Relaxed structures from a DFT study of H on N's site in ScAl7N8 (Cm)

They can include metastable forms and reference structures, such as a clean host or a free molecule. Learned potentials proposed many of the starting structures, and made any amorphous part.

A periodic cell (Al28HN31Sc4, charge -2), relaxed in DD-RSH-CAM:
64
Lattice="-5.0116 6.3218 5.4805 5.0116 6.3218 -5.4805 -5.0257 6.3218 -5.484" pbc="T T T"
Al 0.037 11.069 -8.216
Al -2.46 9.526 -7.358
N -0.585 9.478 -7.449
Al -2.403 12.673 -7.314
Al -2.517 15.796 -7.316
N -0.492 12.606 -7.206
Al -0.036 6.33 -5.462
Al -4.842 9.361 -5.479
Sc -0.088 9.494 -5.464
N -2.841 9.606 -5.516
Sc -5.016 12.601 -5.476
N -2.947 12.675 -5.47
N -3.022 15.811 -5.45
Sc -5.093 6.547 -5.358
N 1.991 9.482 -5.442
Al -4.977 15.835 -5.441
N -0.64 7.814 -4.484
Al 2.562 7.835 -4.513
Al -2.597 7.924 -4.545
N -5.578 10.881 -4.521
Al -2.404 11.137 -4.522
Al -2.445 14.225 -4.523
N -5.572 14.303 -4.509
N -5.577 17.325 -4.5
N -0.535 11.186 -4.425
Al 0.045 4.792 -2.763
Al -5.01 7.875 -2.844
Al -4.983 11.008 -2.752
N -3.065 4.736 -2.706
N 1.961 4.791 -2.738
N -3.038 7.923 -2.654
Al -0.016 7.897 -2.726
N 1.874 7.906 -2.679
N -3.068 11.06 -2.721
Al 0.055 11.11 -2.672
Al -4.963 14.241 -2.743
N -3.055 14.246 -2.711
N -0.492 3.236 -1.882
N -0.612 6.323 -1.915
N -5.642 9.452 -1.943
N -5.552 12.636 -1.862
N -0.605 12.655 -1.892
Al -2.408 3.168 -1.772
Al -2.497 6.328 -1.82
Al -2.426 9.491 -1.804
N -0.52 9.505 -1.799
Al -7.469 12.651 -1.807
Al -2.488 12.659 -1.808
H -1.127 1.729 -0.172
Sc -5.006 9.486 -0.007
N -2.934 9.494 0.026
N -7.967 12.634 -0.004
N -3.133 12.597 -0.009
Al -4.938 6.326 0.081
N -2.981 6.315 0.055
Al -7.492 11.099 0.948
Al -2.429 11.092 0.942
Al -2.449 4.68 0.96
N -5.569 7.83 1.008
Al -2.431 7.926 0.957
N -5.611 11.152 0.97
N -3.05 4.755 2.776
Al -4.976 7.909 2.796
N -3.054 7.912 2.763

A periodic cell (Al28HN31Sc4, charge -3, net moment 1 μB), relaxed in DD-RSH-CAM:
64
Lattice="-5.0116 6.3218 5.4805 5.0116 6.3218 -5.4805 -5.0257 6.3218 -5.484" pbc="T T T"
H -1.381 13.052 -9.346
Al 0.042 11.077 -8.243
N -0.613 9.485 -7.469
Al -2.391 12.687 -7.369
Al -2.496 9.516 -7.345
N -0.48 12.613 -7.2
Al -0.043 6.325 -5.483
Al -5.03 9.274 -5.464
Sc -0.151 9.496 -5.48
N -2.872 9.568 -5.496
N 1.91 9.552 -5.513
Sc -5.002 12.582 -5.494
N -2.937 12.671 -5.497
Al -4.951 15.814 -5.461
N -2.998 15.794 -5.481
Sc -5.151 6.584 -5.343
Al 2.559 7.908 -4.633
N -0.645 7.798 -4.498
Al -2.621 7.889 -4.536
N -5.61 10.899 -4.525
Al -2.427 11.117 -4.538
Al -2.432 14.217 -4.542
N -5.57 14.283 -4.538
N -5.545 17.271 -4.527
N -0.557 11.188 -4.427
Al 0.038 4.784 -2.78
Al -4.879 7.855 -2.818
Al -0.002 7.898 -2.754
Al -4.994 11.004 -2.769
Al -4.987 14.246 -2.765
N -3.066 4.751 -2.729
N 1.951 4.785 -2.744
N 1.895 7.932 -2.741
N -3.081 11.057 -2.736
Al 0.047 11.119 -2.676
N -3.082 14.251 -2.747
N -2.953 7.94 -2.606
N -5.621 9.432 -1.965
N -0.546 3.244 -1.903
N -0.592 6.32 -1.93
Al -7.512 9.473 -1.873
N -5.563 12.637 -1.882
N -0.64 12.648 -1.903
Al -2.442 3.178 -1.809
Al -2.473 6.325 -1.817
Al -2.394 9.512 -1.791
N -0.494 9.506 -1.812
Al -7.481 12.657 -1.813
Al -2.508 12.666 -1.839
N -3.151 12.603 -0.059
N -2.988 6.33 0.047
Sc -4.998 9.481 -0.013
N -2.928 9.516 0.024
N -7.956 12.612 -0.021
Al -4.943 6.325 0.085
Al -2.477 4.698 0.939
Al -2.43 7.938 0.942
Al -7.498 11.096 0.926
Al -2.401 11.129 0.943
N -5.56 7.833 1.017
N -5.611 11.143 0.952
N -3.055 7.912 2.745
N -3.058 4.761 2.761
Al -4.981 7.907 2.842

A periodic cell (Al28HN31Sc4, charge -4), relaxed in DD-RSH-CAM:
64
Lattice="-5.0116 6.3218 5.4805 5.0116 6.3218 -5.4805 -5.0257 6.3218 -5.484" pbc="T T T"
Al 0.059 11.081 -8.251
N -0.565 9.474 -7.519
Al -2.381 12.67 -7.411
Al -2.448 9.52 -7.35
N -0.477 12.61 -7.195
Al -0.06 6.333 -5.492
Sc -0.229 9.501 -5.477
N -2.536 9.632 -5.514
N 1.894 9.553 -5.52
Sc -4.985 12.541 -5.498
N -2.921 12.677 -5.505
Al -4.94 15.791 -5.469
N -2.99 15.794 -5.483
Sc -5.17 6.583 -5.291
Al 2.541 7.883 -4.591
Al -2.684 7.958 -4.596
Al -2.416 14.221 -4.553
N -5.56 14.252 -4.558
N -0.636 7.781 -4.486
N -5.629 10.865 -4.526
Al -2.352 11.155 -4.535
N -5.514 17.237 -4.533
N -0.489 11.237 -4.385
H 3.388 6.447 -3.838
Al 0.014 4.774 -2.776
Al -4.899 7.879 -2.822
Al -0.009 7.895 -2.753
Al -4.986 11.004 -2.777
N -3.069 11.073 -2.751
Al -4.971 14.234 -2.786
N -3.074 14.247 -2.764
N 1.919 4.75 -2.731
N -3.065 4.776 -2.742
N 1.882 7.936 -2.712
N -2.969 7.963 -2.617
Al 0.068 11.135 -2.646
N -0.614 3.254 -1.918
N -0.599 6.319 -1.924
Al -7.493 9.474 -1.866
N -5.603 9.459 -1.932
N -5.569 12.639 -1.9
N -0.634 12.66 -1.872
Al -2.495 3.191 -1.819
Al -2.478 6.347 -1.83
Al -2.392 9.526 -1.792
N -0.493 9.508 -1.816
Al -7.481 12.66 -1.812
Al -2.504 12.675 -1.839
N -3.184 12.614 -0.091
Al -0.194 2.852 0.032
N -2.982 6.343 0.04
Sc -4.968 9.5 0.009
N -2.903 9.536 0.033
N -7.962 12.617 -0.026
Al -4.926 6.344 0.09
Al -2.502 4.694 0.931
Al -2.419 7.946 0.938
Al -7.5 11.106 0.917
N -5.547 7.848 1.027
N -5.618 11.15 0.951
Al -2.373 11.191 0.969
N -3.046 7.917 2.747
N -3.043 4.76 2.77
Al -4.978 7.926 2.88
